Relaxed structures from a DFT study of interstitial C at the Σ5 (210)[001] symmetric tilt grain boundary in CsCl-type NiAl

They can include metastable forms and reference structures, such as a clean host or a free molecule. Learned potentials proposed many of the starting structures, and made any amorphous part.

A periodic cell (Al88CNi88), relaxed in r2SCAN with the first 24 atoms held:
177
Lattice="5.7275 6.4036 0 -5.7275 6.4036 0 0 0 28.8485" pbc="T T T"
Al -2.148 4.396 0.746
Al 0.716 4.396 0.746
Al 3.58 4.396 0.746
Al 0.716 10.8 0.746
Ni -3.58 6.177 1.605
Ni -0.716 6.177 1.605
Ni 2.148 6.177 1.605
Ni 5.012 6.177 1.605
Al 0.716 1.721 1.888
Al -2.148 8.125 1.888
Al 0.716 8.125 1.888
Al 3.58 8.125 1.888
Ni -2.148 4.043 27.233
Ni 0.716 4.044 27.233
Ni 3.58 4.043 27.233
Ni 0.716 10.447 27.233
Al -0.716 2.226 28.099
Al -3.58 8.63 28.099
Al -0.716 8.63 28.099
Al 2.148 8.63 28.099
Ni -5.012 6.721 28.502
Ni -2.148 6.721 28.502
Ni 0.716 6.721 28.502
Ni 3.58 6.721 28.502
Ni -0.716 3.609 2.633
Ni 2.149 3.609 2.633
Ni -0.715 10.013 2.636
Ni 2.147 10.014 2.637
Al -2.148 5.526 3.384
Al 0.716 5.527 3.382
Al 3.581 5.526 3.384
Al 0.716 11.93 3.386
Ni -0.718 1.101 3.917
Ni -3.579 7.504 3.918
Ni -0.716 7.504 3.919
Ni 2.146 7.504 3.919
Al -2.149 2.971 4.569
Al 0.715 2.972 4.564
Al -2.148 9.375 4.569
Al 0.715 9.374 4.572
Ni -3.579 4.862 5.264
Ni -0.714 4.862 5.254
Ni 2.144 4.863 5.254
Ni -0.718 11.266 5.264
Al -5.013 6.798 5.857
Al -2.147 6.799 5.859
Al 0.714 6.8 5.861
Al 3.576 6.799 5.859
Ni -0.714 2.297 6.465
Ni -3.584 8.701 6.465
Ni -0.72 8.701 6.478
Ni 2.149 8.701 6.478
Al -2.142 4.219 7.159
Al 0.714 4.223 7.159
Al 3.571 4.219 7.159
Al 0.714 10.617 7.163
Ni -3.578 6.141 7.78
Ni 5.005 6.141 7.78
Ni -0.715 6.154 7.793
Ni 2.143 6.154 7.793
Al 0.713 1.663 8.402
Al -2.156 8.07 8.41
Al 0.714 8.074 8.414
Al 3.583 8.07 8.409
Ni -0.711 3.595 9.075
Ni 2.137 3.595 9.075
Ni -0.736 9.987 9.08
Ni 2.163 9.988 9.08
Al -2.138 5.498 9.715
Al 0.713 5.512 9.726
Al 3.564 5.497 9.715
Al 0.712 11.881 9.69
Ni -0.717 1.005 10.318
Ni -3.587 7.409 10.319
Ni -0.721 7.442 10.339
Ni 2.147 7.443 10.339
Al -2.108 2.928 10.986
Al 0.711 2.929 10.959
Al -2.195 9.33 10.986
Al 0.712 9.345 10.966
Ni -3.557 4.808 11.648
Ni -0.748 11.211 11.649
Ni -0.696 4.828 11.675
Ni 2.122 4.827 11.675
Al -5.017 6.682 12.142
Al -2.146 6.766 12.235
Al 3.569 6.766 12.234
Al 0.712 6.793 12.287
Ni -0.746 8.694 12.803
Ni 2.17 8.694 12.803
Ni -0.625 2.24 12.914
Ni -3.685 8.642 12.914
Al -2.145 4.145 13.644
Al 3.569 4.143 13.643
Al 0.712 10.518 13.618
Al 0.711 4.245 13.674
Ni -3.601 6.1 14.049
C 0.711 1.155 14.074
Ni -0.762 6.104 14.069
Ni 2.188 6.104 14.069
Ni 5.021 6.102 14.051
Al -0.716 8.431 15.171
Al 2.138 8.431 15.17
Al -0.779 2.122 15.279
Al -3.526 8.525 15.278
Ni -5.015 6.738 15.974
Ni -2.144 6.668 16.04
Ni 0.712 6.659 16.021
Ni 3.565 6.669 16.042
Al -3.585 4.732 16.292
Al -0.717 4.722 16.327
Al 2.14 4.721 16.327
Al -0.72 11.136 16.293
Ni 0.71 9.238 17.046
Ni -2.192 2.833 17.099
Ni 0.712 2.843 17.13
Ni -2.114 9.237 17.1
Al -0.727 0.902 17.82
Al -3.576 7.305 17.82
Al -0.709 7.3 17.82
Al 2.132 7.3 17.82
Ni -2.154 5.319 18.347
Ni 3.579 5.319 18.347
Ni 0.713 11.748 18.294
Ni 0.712 5.325 18.363
Al -0.732 3.449 19.025
Al 2.156 3.45 19.026
Al -0.7 9.858 19.013
Al 2.125 9.858 19.013
Ni 0.713 1.557 19.687
Ni 0.713 7.941 19.704
Ni -2.139 7.953 19.692
Ni 3.565 7.952 19.692
Al -3.588 6.008 20.289
Al -0.724 6.001 20.302
Al 2.15 6.001 20.302
Al 5.015 6.007 20.289
Ni -2.165 4.101 20.921
Ni 0.714 4.099 20.922
Ni 3.593 4.1 20.92
Ni 0.714 10.501 20.93
Al -0.72 2.16 21.598
Al -3.58 8.564 21.598
Al -0.716 8.561 21.606
Al 2.143 8.561 21.606
Ni -5.013 6.623 22.229
Ni -2.153 6.621 22.234
Ni 0.714 6.614 22.238
Ni 3.582 6.621 22.234
Al -3.584 4.7 22.866
Al -0.721 4.698 22.862
Al 2.15 4.697 22.862
Al -0.715 11.104 22.866
Ni -2.149 2.757 23.517
Ni 0.715 2.759 23.515
Ni -2.149 9.161 23.517
Ni 0.715 9.157 23.529
Al -0.715 0.851 24.162
Al -3.582 7.255 24.163
Al -0.719 7.252 24.164
Al 2.149 7.252 24.164
Ni -2.149 5.339 24.801
Ni 0.715 5.339 24.797
Ni 3.58 5.338 24.801
Ni 0.715 11.743 24.802
Al -0.716 3.405 25.395
Al 2.147 3.405 25.395
Al -0.718 9.809 25.398
Al 2.149 9.809 25.398
Ni 0.715 1.512 26.108
Ni -2.15 7.917 26.106
Ni 0.716 7.918 26.104
Ni 3.581 7.917 26.106
Al -3.58 5.972 26.731
Al -0.716 5.972 26.73
Al 2.148 5.972 26.73
Al 5.011 5.972 26.731

A periodic cell (Al88CNi88), relaxed in r2SCAN with the first 24 atoms held:
177
Lattice="5.7275 6.4036 0 -5.7275 6.4036 0 0 0 28.8485" pbc="T T T"
Al -2.148 4.396 0.746
Al 0.716 4.396 0.746
Al 3.58 4.396 0.746
Al 0.716 10.8 0.746
Ni -3.58 6.177 1.605
Ni -0.716 6.177 1.605
Ni 2.148 6.177 1.605
Ni 5.012 6.177 1.605
Al 0.716 1.721 1.888
Al -2.148 8.125 1.888
Al 0.716 8.125 1.888
Al 3.58 8.125 1.888
Ni -2.148 4.043 27.233
Ni 0.716 4.044 27.233
Ni 3.58 4.043 27.233
Ni 0.716 10.447 27.233
Al -0.716 2.226 28.099
Al -3.58 8.63 28.099
Al -0.716 8.63 28.099
Al 2.148 8.63 28.099
Ni -5.012 6.721 28.502
Ni -2.148 6.721 28.502
Ni 0.716 6.721 28.502
Ni 3.58 6.721 28.502
Ni -0.716 3.611 2.633
Ni 2.149 3.611 2.633
Ni -0.716 10.015 2.634
Ni 2.149 10.015 2.633
Al -2.147 5.532 3.382
Al 0.716 5.532 3.382
Al 3.579 5.532 3.382
Al 0.716 11.937 3.381
Ni -0.717 1.108 3.919
Ni -3.58 7.511 3.919
Ni -0.716 7.51 3.916
Ni 2.147 7.51 3.916
Al -2.148 2.98 4.568
Al 0.716 2.981 4.568
Al -2.148 9.383 4.568
Al 0.716 9.383 4.566
Ni -3.581 4.874 5.249
Ni -0.715 11.277 5.25
Ni -0.717 4.874 5.253
Ni 2.149 4.874 5.254
Al -5.012 6.813 5.858
Al -2.148 6.812 5.858
Al 0.715 6.812 5.857
Al 3.578 6.813 5.857
Ni -0.718 2.312 6.473
Ni -3.579 8.715 6.472
Ni -0.714 8.715 6.468
Ni 2.144 8.715 6.468
Al -2.152 4.24 7.151
Al 0.715 4.24 7.151
Al 3.582 4.24 7.151
Al 0.715 10.644 7.152
Ni -3.582 6.173 7.787
Ni -0.718 6.172 7.788
Ni 2.148 6.171 7.788
Ni 5.011 6.174 7.786
Al 0.714 1.685 8.41
Al -2.148 8.09 8.409
Al 0.714 8.089 8.41
Al 3.577 8.09 8.409
Ni -0.72 3.613 9.053
Ni 2.148 3.613 9.052
Ni -0.716 10.022 9.062
Ni 2.143 10.022 9.062
Al -2.155 5.523 9.709
Al 0.714 5.518 9.71
Al 3.582 5.523 9.709
Al 0.714 11.932 9.711
Ni -0.723 7.438 10.337
Ni 2.15 7.438 10.337
Ni -0.717 1.041 10.351
Ni -3.583 7.445 10.351
Al -2.16 2.964 10.942
Al 0.713 2.959 10.932
Al -2.141 9.367 10.942
Al 0.713 9.364 10.943
Ni -0.731 4.854 11.646
Ni 2.159 4.855 11.648
Ni -3.596 4.852 11.651
Ni -0.705 11.257 11.651
Al 0.712 6.784 12.242
Al -5.014 6.793 12.288
Al -2.152 6.784 12.266
Al 3.578 6.785 12.266
Ni -0.746 2.301 12.786
Ni -3.556 8.704 12.786
Ni -0.706 8.701 12.788
Ni 2.131 8.701 12.788
Al 0.713 4.049 13.48
Al -2.177 4.135 13.614
Al 3.602 4.134 13.616
Al 0.713 10.544 13.651
Ni -3.573 6.053 14.069
Ni -0.742 6.078 14.108
Ni 2.166 6.08 14.108
Ni 5 6.053 14.07
C 0.713 5.238 15.038
Al -0.72 1.96 15.157
Al -3.586 8.363 15.157
Al -0.754 8.454 15.17
Al 2.176 8.455 15.171
Ni -5.016 6.612 16.031
Ni -2.153 6.626 16.056
Ni 3.576 6.626 16.056
Ni 0.713 6.764 16.081
Al -3.574 4.676 16.306
Al -0.731 11.078 16.306
Al -0.719 4.664 16.406
Al 2.143 4.663 16.406
Ni 0.711 2.719 17.113
Ni -2.106 2.783 17.057
Ni -2.2 9.186 17.055
Ni 0.712 9.175 17.071
Al -0.712 0.836 17.837
Al -3.592 7.239 17.837
Al -0.754 7.287 17.856
Al 2.178 7.287 17.857
Ni 0.711 11.65 18.335
Ni -2.144 5.284 18.364
Ni 0.713 5.328 18.405
Ni 3.568 5.283 18.364
Al -0.704 3.412 19.03
Al 2.129 3.412 19.029
Al -0.732 9.806 19.012
Al 2.156 9.807 19.012
Ni 0.713 1.512 19.722
Ni -2.177 7.922 19.719
Ni 0.712 7.914 19.705
Ni 3.602 7.923 19.719
Al -3.589 5.96 20.307
Al -0.727 5.977 20.324
Al 2.154 5.978 20.324
Al 5.015 5.96 20.307
Ni -2.147 4.064 20.924
Ni 3.574 4.064 20.924
Ni 0.713 10.453 20.918
Ni 0.714 4.07 20.954
Al -0.715 2.133 21.622
Al -3.585 8.536 21.622
Al -0.721 8.531 21.61
Al 2.148 8.531 21.61
Ni -5.014 6.595 22.242
Ni 0.714 6.592 22.249
Ni -2.159 6.591 22.252
Ni 3.587 6.592 22.252
Al -3.585 4.67 22.865
Al -0.723 4.677 22.876
Al 2.152 4.677 22.875
Al -0.715 11.074 22.866
Ni -2.152 2.737 23.528
Ni 0.715 2.743 23.533
Ni -2.146 9.14 23.528
Ni 0.715 9.136 23.526
Al -0.715 0.835 24.172
Al -3.582 7.238 24.173
Al -0.718 7.236 24.172
Al 2.148 7.236 24.172
Ni -2.154 5.325 24.804
Ni 0.715 5.324 24.803
Ni 3.584 5.325 24.804
Ni 0.715 11.728 24.8
Al -0.719 3.396 25.402
Al 2.15 3.396 25.402
Al -0.715 9.797 25.401
Al 2.146 9.797 25.401
Ni 0.716 1.508 26.108
Ni -2.148 7.91 26.111
Ni 0.716 7.909 26.11
Ni 3.579 7.91 26.11
Al -3.581 5.967 26.733
Al -0.716 5.967 26.732
Al 2.148 5.967 26.732
Al 5.013 5.967 26.733

A periodic cell (Al88CNi88), relaxed in r2SCAN with the first 24 atoms held:
177
Lattice="5.7275 6.4036 0 -5.7275 6.4036 0 0 0 28.8485" pbc="T T T"
Al -2.148 4.396 0.746
Al 0.716 4.396 0.746
Al 3.58 4.396 0.746
Al 0.716 10.8 0.746
Ni -3.58 6.177 1.605
Ni -0.716 6.177 1.605
Ni 2.148 6.177 1.605
Ni 5.012 6.177 1.605
Al 0.716 1.721 1.888
Al -2.148 8.125 1.888
Al 0.716 8.125 1.888
Al 3.58 8.125 1.888
Ni -2.148 4.043 27.233
Ni 0.716 4.044 27.233
Ni 3.58 4.043 27.233
Ni 0.716 10.447 27.233
Al -0.716 2.226 28.099
Al -3.58 8.63 28.099
Al -0.716 8.63 28.099
Al 2.148 8.63 28.099
Ni -5.012 6.721 28.502
Ni -2.148 6.721 28.502
Ni 0.716 6.721 28.502
Ni 3.58 6.721 28.502
Ni -0.715 3.614 2.634
Ni 2.148 3.614 2.634
Ni -0.716 10.019 2.633
Ni 2.148 10.019 2.634
Al -2.146 5.54 3.384
Al 0.716 5.539 3.384
Al 3.578 5.54 3.384
Al 0.716 11.944 3.384
Ni -0.718 1.115 3.919
Ni -3.578 7.518 3.92
Ni -0.715 7.522 3.918
Ni 2.146 7.522 3.918
Al -2.148 2.993 4.571
Al 0.716 2.99 4.571
Al -2.149 9.397 4.57
Al 0.715 9.4 4.57
Ni -3.577 4.895 5.257
Ni -0.713 4.888 5.258
Ni 2.144 4.888 5.258
Ni -0.72 11.298 5.257
Al -5.013 6.833 5.861
Al -2.143 6.832 5.862
Al 0.715 6.831 5.864
Al 3.573 6.832 5.862
Ni -0.719 2.33 6.475
Ni -3.578 8.734 6.476
Ni -0.715 8.741 6.473
Ni 2.145 8.74 6.473
Al -2.144 4.266 7.16
Al 0.714 4.262 7.164
Al 3.574 4.267 7.161
Al 0.714 10.675 7.152
Ni -3.575 6.207 7.793
Ni -0.712 6.2 7.801
Ni 2.14 6.2 7.802
Ni 5.003 6.207 7.793
Al 0.713 1.72 8.415
Al -2.14 8.125 8.414
Al 0.714 8.124 8.417
Al 3.567 8.125 8.414
Ni -0.718 3.647 9.082
Ni 2.144 3.647 9.082
Ni -0.71 10.069 9.062
Ni 2.137 10.07 9.061
Al 0.713 5.547 9.734
Al -2.144 5.557 9.722
Al 3.571 5.557 9.722
Al 0.713 11.978 9.712
Ni -0.734 1.074 10.332
Ni -3.567 7.477 10.332
Ni -0.707 7.47 10.357
Ni 2.133 7.47 10.356
Al -2.175 3.01 10.935
Al -2.127 9.415 10.936
Al 0.713 9.411 10.948
Al 0.712 2.988 10.972
Ni -3.604 4.912 11.654
Ni -0.72 4.874 11.691
Ni 2.145 4.872 11.692
Ni -0.698 11.316 11.654
Al -2.148 6.827 12.269
Al 0.713 6.829 12.297
Al 3.574 6.827 12.269
Al -5.015 6.879 12.277
Ni -0.794 2.353 12.759
Ni -3.509 8.756 12.76
Ni -0.71 8.764 12.787
Ni 2.135 8.763 12.787
Al -2.19 4.207 13.631
Al 3.617 4.207 13.63
Al 0.711 4.178 13.664
Al 0.714 10.59 13.662
Ni -3.607 6.124 14.062
Ni -0.743 6.123 14.059
Ni 2.17 6.122 14.06
Ni 5.034 6.124 14.063
Al -0.74 1.985 15.147
Al -3.564 8.388 15.15
Al -0.728 8.436 15.161
Al 2.152 8.435 15.162
C 0.714 3.384 15.498
Ni -5.016 6.562 16.05
Ni -2.131 6.621 16.024
Ni 3.557 6.621 16.024
Ni 0.711 6.683 16.028
Al -3.556 4.657 16.307
Al -0.691 4.67 16.314
Al 2.116 4.671 16.316
Al -0.747 11.06 16.309
Ni -2.189 2.751 17.098
Ni -2.114 9.154 17.098
Ni 0.711 9.194 17.077
Ni 0.712 2.641 17.256
Al -3.549 7.197 17.837
Al -0.707 7.243 17.83
Al 2.132 7.243 17.829
Al 4.974 7.197 17.837
Ni -2.115 5.238 18.341
Ni 3.541 5.239 18.342
Ni 0.713 11.645 18.344
Ni 0.712 5.288 18.389
Al -0.718 9.794 19.028
Al 2.144 9.794 19.029
Al -0.731 3.382 19.051
Al 2.157 3.382 19.051
Ni 0.713 1.485 19.672
Ni -2.13 7.887 19.712
Ni 0.713 7.896 19.713
Ni 3.556 7.886 19.711
Al -3.579 5.943 20.302
Al -0.721 5.948 20.319
Al 2.147 5.947 20.32
Al 5.007 5.943 20.302
Ni -2.154 4.044 20.941
Ni 3.581 4.044 20.94
Ni 0.714 4.052 20.949
Ni 0.714 10.441 20.928
Al -0.716 2.109 21.605
Al -3.584 8.513 21.605
Al -0.717 8.514 21.62
Al 2.145 8.514 21.619
Ni -5.014 6.583 22.23
Ni -2.155 6.578 22.247
Ni 3.584 6.577 22.246
Ni 0.715 6.574 22.252
Al -3.586 4.662 22.871
Al -0.721 4.661 22.876
Al 2.15 4.661 22.875
Al -0.712 11.066 22.871
Ni -2.147 2.725 23.527
Ni 0.715 2.728 23.525
Ni -2.15 9.129 23.527
Ni 0.716 9.126 23.532
Al -0.713 0.824 24.167
Al -3.584 7.228 24.167
Al -0.719 7.226 24.172
Al 2.15 7.226 24.172
Ni -2.152 5.317 24.805
Ni 0.715 5.316 24.805
Ni 3.583 5.317 24.804
Ni 0.715 11.72 24.809
Al -0.716 3.388 25.401
Al 2.148 3.388 25.401
Al -0.717 9.791 25.402
Al 2.148 9.791 25.402
Ni 0.716 1.501 26.107
Ni -2.15 7.906 26.109
Ni 0.716 7.906 26.108
Ni 3.581 7.905 26.108
Al -3.58 5.965 26.733
Al -0.717 5.965 26.733
Al 2.148 5.965 26.732
Al 5.012 5.964 26.734

A periodic cell (Al88CNi88), relaxed in r2SCAN with the first 24 atoms held:
177
Lattice="5.7275 6.4036 0 -5.7275 6.4036 0 0 0 28.8485" pbc="T T T"
Al -2.148 4.396 0.746
Al 0.716 4.396 0.746
Al 3.58 4.396 0.746
Al 0.716 10.8 0.746
Ni -3.58 6.177 1.605
Ni -0.716 6.177 1.605
Ni 2.148 6.177 1.605
Ni 5.012 6.177 1.605
Al 0.716 1.721 1.888
Al -2.148 8.125 1.888
Al 0.716 8.125 1.888
Al 3.58 8.125 1.888
Ni -2.148 4.043 27.233
Ni 0.716 4.044 27.233
Ni 3.58 4.043 27.233
Ni 0.716 10.447 27.233
Al -0.716 2.226 28.099
Al -3.58 8.63 28.099
Al -0.716 8.63 28.099
Al 2.148 8.63 28.099
Ni -5.012 6.721 28.502
Ni -2.148 6.721 28.502
Ni 0.716 6.721 28.502
Ni 3.58 6.721 28.502
Ni -0.714 3.616 2.636
Ni 2.148 3.613 2.634
Ni -0.717 10.02 2.636
Ni 2.148 10.022 2.639
Al -2.144 5.543 3.384
Al 0.72 5.541 3.386
Al 3.577 5.541 3.386
Al 0.713 11.947 3.384
Ni -0.721 1.119 3.919
Ni -3.579 7.522 3.918
Ni -0.711 7.523 3.919
Ni 2.147 7.526 3.92
Al -2.147 2.997 4.573
Al 0.717 2.993 4.576
Al -2.149 9.397 4.576
Al 0.714 9.401 4.573
Ni -3.58 4.897 5.248
Ni -0.709 4.893 5.258
Ni 2.148 4.887 5.265
Ni -0.724 11.298 5.259
Al -5.017 6.84 5.858
Al -2.144 6.84 5.858
Al 0.72 6.833 5.867
Al 3.574 6.834 5.867
Ni -0.722 2.338 6.482
Ni -3.58 8.738 6.489
Ni -0.711 8.741 6.482
Ni 2.147 8.743 6.479
Al -2.148 4.277 7.151
Al 0.715 4.267 7.173
Al 3.579 4.267 7.173
Al 0.714 10.681 7.151
Ni -3.581 6.22 7.772
Ni -0.718 6.214 7.794
Ni 2.146 6.199 7.812
Ni 5.01 6.214 7.794
Al 0.706 1.735 8.429
Al -2.141 8.138 8.43
Al 0.723 8.124 8.427
Al 3.569 8.124 8.426
Ni -0.748 3.666 9.076
Ni 2.146 3.652 9.106
Ni -0.688 10.069 9.076
Ni 2.146 10.081 9.05
Al -4.993 5.6 9.705
Al -2.171 5.599 9.705
Al 0.701 5.555 9.727
Al 3.591 5.555 9.727
Ni -0.74 1.079 10.367
Ni 2.145 7.446 10.383
Ni -3.582 7.548 10.371
Ni -0.697 7.482 10.368
Al -2.186 3.004 10.943
Al 0.749 9.408 10.943
Al 0.664 3.021 10.973
Al -2.101 9.424 10.974
Ni -0.823 4.926 11.638
Ni 2.145 4.882 11.626
Ni -0.614 11.329 11.638
Ni -3.582 4.94 11.659
Al 0.715 6.774 12.321
Al 3.577 6.774 12.321
Al -4.982 6.909 12.29
Al -2.184 6.909 12.29
Ni -0.828 2.317 12.8
Ni 2.143 2.487 12.829
Ni -0.608 8.719 12.8
Ni 2.145 8.706 12.795
Al 0.416 4.206 13.573
Al -1.853 10.607 13.571
Al -2.222 4.154 13.67
Al 0.786 10.557 13.669
Ni 2.147 5.876 14.075
Ni -3.581 6.094 14.09
Ni -0.837 6.126 14.074
Ni 5.128 6.123 14.075
C 2.145 3.808 14.358
Al -0.764 1.983 15.196
Al 2.144 8.316 15.155
Al -0.675 8.386 15.195
Al -3.582 8.397 15.26
Ni 0.713 6.555 16.024
Ni 3.576 6.556 16.023
Ni -5.011 6.638 16.062
Ni -2.154 6.638 16.062
Al -0.763 4.647 16.336
Al 2.145 4.566 16.299
Al -3.583 4.661 16.327
Al -0.676 11.052 16.337
Ni -2.18 2.738 17.086
Ni 0.74 9.142 17.086
Ni 0.645 2.726 17.153
Ni -2.083 9.13 17.154
Al -0.691 7.212 17.836
Al 2.145 7.206 17.812
Al 4.981 7.211 17.835
Al -3.582 7.244 17.853
Ni 0.717 5.215 18.33
Ni 3.573 5.216 18.331
Ni -2.158 5.261 18.362
Ni 0.722 11.665 18.363
Al -0.749 3.376 19.038
Al 2.145 3.36 19.027
Al -0.688 9.78 19.038
Al 2.145 9.782 19.026
Ni 0.69 1.48 19.709
Ni -2.127 7.884 19.709
Ni 0.732 7.871 19.704
Ni 3.558 7.871 19.703
Al -3.581 5.95 20.314
Al -0.711 5.935 20.306
Al 2.146 5.923 20.298
Al 5.002 5.935 20.306
Ni -2.157 4.047 20.938
Ni 0.711 4.029 20.928
Ni 3.581 4.029 20.928
Ni 0.721 10.451 20.937
Al -0.73 2.106 21.612
Al -3.581 8.508 21.607
Al -0.706 8.51 21.612
Al 2.146 8.511 21.614
Ni -5.018 6.579 22.24
Ni -2.145 6.579 22.241
Ni 0.72 6.568 22.239
Ni 3.573 6.568 22.238
Al -3.581 4.662 22.873
Al -0.717 4.657 22.869
Al 2.147 4.652 22.866
Al -0.718 11.061 22.869
Ni -2.15 2.725 23.53
Ni 0.714 2.718 23.523
Ni -2.147 9.122 23.523
Ni 0.716 9.129 23.53
Al -0.72 0.82 24.167
Al -3.58 7.225 24.167
Al -0.713 7.224 24.167
Al 2.147 7.224 24.168
Ni -2.148 5.316 24.804
Ni 0.717 5.313 24.8
Ni 3.578 5.313 24.8
Ni 0.715 11.719 24.804
Al -0.715 3.386 25.4
Al 2.148 3.385 25.399
Al -0.718 9.79 25.401
Al 2.147 9.791 25.402
Ni 0.716 1.499 26.107
Ni -2.148 7.902 26.107
Ni 0.716 7.905 26.108
Ni 3.579 7.905 26.108
Al -3.58 5.964 26.732
Al -0.715 5.964 26.731
Al 2.148 5.964 26.731
Al 5.01 5.964 26.731

A periodic cell (Al88CNi88), relaxed in r2SCAN with the first 24 atoms held:
177
Lattice="5.7275 6.4036 0 -5.7275 6.4036 0 0 0 28.8485" pbc="T T T"
Al -2.148 4.396 0.746
Al 0.716 4.396 0.746
Al 3.58 4.396 0.746
Al 0.716 10.8 0.746
Ni -3.58 6.177 1.605
Ni -0.716 6.177 1.605
Ni 2.148 6.177 1.605
Ni 5.012 6.177 1.605
Al 0.716 1.721 1.888
Al -2.148 8.125 1.888
Al 0.716 8.125 1.888
Al 3.58 8.125 1.888
Ni -2.148 4.043 27.233
Ni 0.716 4.044 27.233
Ni 3.58 4.043 27.233
Ni 0.716 10.447 27.233
Al -0.716 2.226 28.099
Al -3.58 8.63 28.099
Al -0.716 8.63 28.099
Al 2.148 8.63 28.099
Ni -5.012 6.721 28.502
Ni -2.148 6.721 28.502
Ni 0.716 6.721 28.502
Ni 3.58 6.721 28.502
Ni -0.715 3.62 2.635
Ni 2.148 3.62 2.635
Ni -0.715 10.02 2.637
Ni 2.148 10.021 2.637
Al -2.151 5.548 3.387
Al 0.716 5.55 3.385
Al 3.583 5.548 3.387
Al 0.716 11.949 3.391
Ni -0.712 1.127 3.923
Ni -3.584 7.531 3.923
Ni -0.72 7.528 3.922
Ni 2.151 7.528 3.922
Al -2.144 3.005 4.575
Al 0.715 3.009 4.573
Al -2.153 9.409 4.575
Al 0.716 9.405 4.577
Ni -3.579 4.898 5.266
Ni -0.716 4.915 5.258
Ni 2.147 4.915 5.258
Ni -0.718 11.301 5.266
Al -5.013 6.838 5.879
Al -2.158 6.848 5.87
Al 3.588 6.849 5.871
Al 0.715 6.857 5.865
Ni -0.705 2.352 6.479
Ni -3.593 8.755 6.478
Ni -0.729 8.758 6.481
Ni 2.158 8.758 6.481
Al -2.133 4.29 7.17
Al 0.714 4.298 7.163
Al 3.562 4.29 7.17
Al 0.714 10.688 7.172
Ni -3.577 6.207 7.825
Ni -0.718 6.249 7.8
Ni 2.146 6.249 7.8
Ni 5.005 6.206 7.826
Al 0.713 1.732 8.44
Al -2.177 8.158 8.422
Al 0.714 8.176 8.411
Al 3.604 8.158 8.423
Ni -0.679 3.693 9.088
Ni 2.105 3.693 9.088
Ni -0.752 10.096 9.085
Ni 2.178 10.095 9.085
Al -2.112 5.595 9.746
Al 0.713 5.627 9.73
Al 3.538 5.595 9.747
Al 0.713 11.986 9.744
Ni -0.733 7.582 10.32
Ni 2.157 7.582 10.322
Ni -0.723 1.064 10.393
Ni -3.579 7.468 10.392
Al 0.712 9.509 10.941
Al -2.108 3.044 10.963
Al 0.712 2.972 11.002
Al -2.195 9.447 10.963
Ni -3.532 4.934 11.679
Ni -0.669 4.899 11.733
Ni 2.095 4.898 11.735
Ni -0.771 11.337 11.678
Al 0.711 7.112 12.199
Al -5.016 6.819 12.342
Al -2.114 6.864 12.302
Al 3.537 6.865 12.304
Ni -0.759 2.296 12.837
Ni -3.546 8.7 12.837
Ni -0.738 8.861 12.775
Ni 2.159 8.862 12.775
C 0.711 5.367 13.01
Al -2.164 4.122 13.736
Al 3.588 4.123 13.736
Al 0.711 10.614 13.678
Al 0.712 3.76 14.085
Ni -0.71 5.983 14.079
Ni 2.131 5.982 14.081
Ni -3.531 6.059 14.083
Ni 4.956 6.058 14.082
Al -0.701 8.334 15.14
Al 2.125 8.334 15.14
Al -0.797 1.875 15.209
Al -3.508 8.279 15.209
Ni -5.016 6.535 16.023
Ni -2.095 6.536 16.051
Ni 3.52 6.536 16.051
Ni 0.712 6.552 16.058
Al -3.583 4.616 16.336
Al -0.721 11.019 16.335
Al -0.741 4.602 16.397
Al 2.165 4.602 16.396
Ni 0.711 2.722 16.999
Ni -2.197 2.707 17.085
Ni -2.109 9.11 17.085
Ni 0.711 9.121 17.069
Al -3.583 7.202 17.811
Al -0.71 7.204 17.845
Al 2.135 7.204 17.844
Al 5.008 7.202 17.811
Ni -2.159 5.231 18.377
Ni 0.713 5.23 18.378
Ni 3.586 5.23 18.377
Ni 0.713 11.639 18.362
Al -0.715 3.343 19
Al 2.141 3.343 19
Al -0.711 9.757 19.021
Al 2.137 9.757 19.021
Ni 0.713 1.45 19.703
Ni -2.159 7.864 19.701
Ni 0.713 7.861 19.717
Ni 3.585 7.864 19.7
Al -3.584 5.923 20.312
Al -0.72 5.924 20.316
Al 2.148 5.924 20.316
Al 5.011 5.923 20.312
Ni -2.145 4.02 20.916
Ni 0.714 4.017 20.913
Ni 3.573 4.02 20.916
Ni 0.714 10.421 20.927
Al -0.715 2.093 21.606
Al -3.584 8.496 21.606
Al -0.722 8.498 21.609
Al 2.15 8.497 21.609
Ni -5.013 6.558 22.247
Ni -2.151 6.565 22.246
Ni 0.715 6.565 22.247
Ni 3.58 6.565 22.246
Al -3.578 4.644 22.864
Al -0.716 4.646 22.863
Al 2.146 4.646 22.863
Al -0.72 11.048 22.864
Ni -2.145 2.715 23.523
Ni 0.715 2.715 23.523
Ni -2.152 9.118 23.523
Ni 0.715 9.119 23.523
Al -0.716 0.815 24.17
Al -3.581 7.218 24.17
Al -0.717 7.219 24.169
Al 2.148 7.219 24.169
Ni -2.148 5.307 24.798
Ni 0.716 5.309 24.798
Ni 3.579 5.307 24.799
Ni 0.715 11.711 24.796
Al -0.716 3.382 25.399
Al 2.147 3.382 25.399
Al -0.717 9.785 25.399
Al 2.148 9.785 25.399
Ni 0.716 1.498 26.109
Ni -2.148 7.902 26.109
Ni 0.716 7.902 26.108
Ni 3.58 7.902 26.109
Al -3.58 5.962 26.73
Al -0.716 5.962 26.73
Al 2.148 5.962 26.73
Al 5.011 5.962 26.73
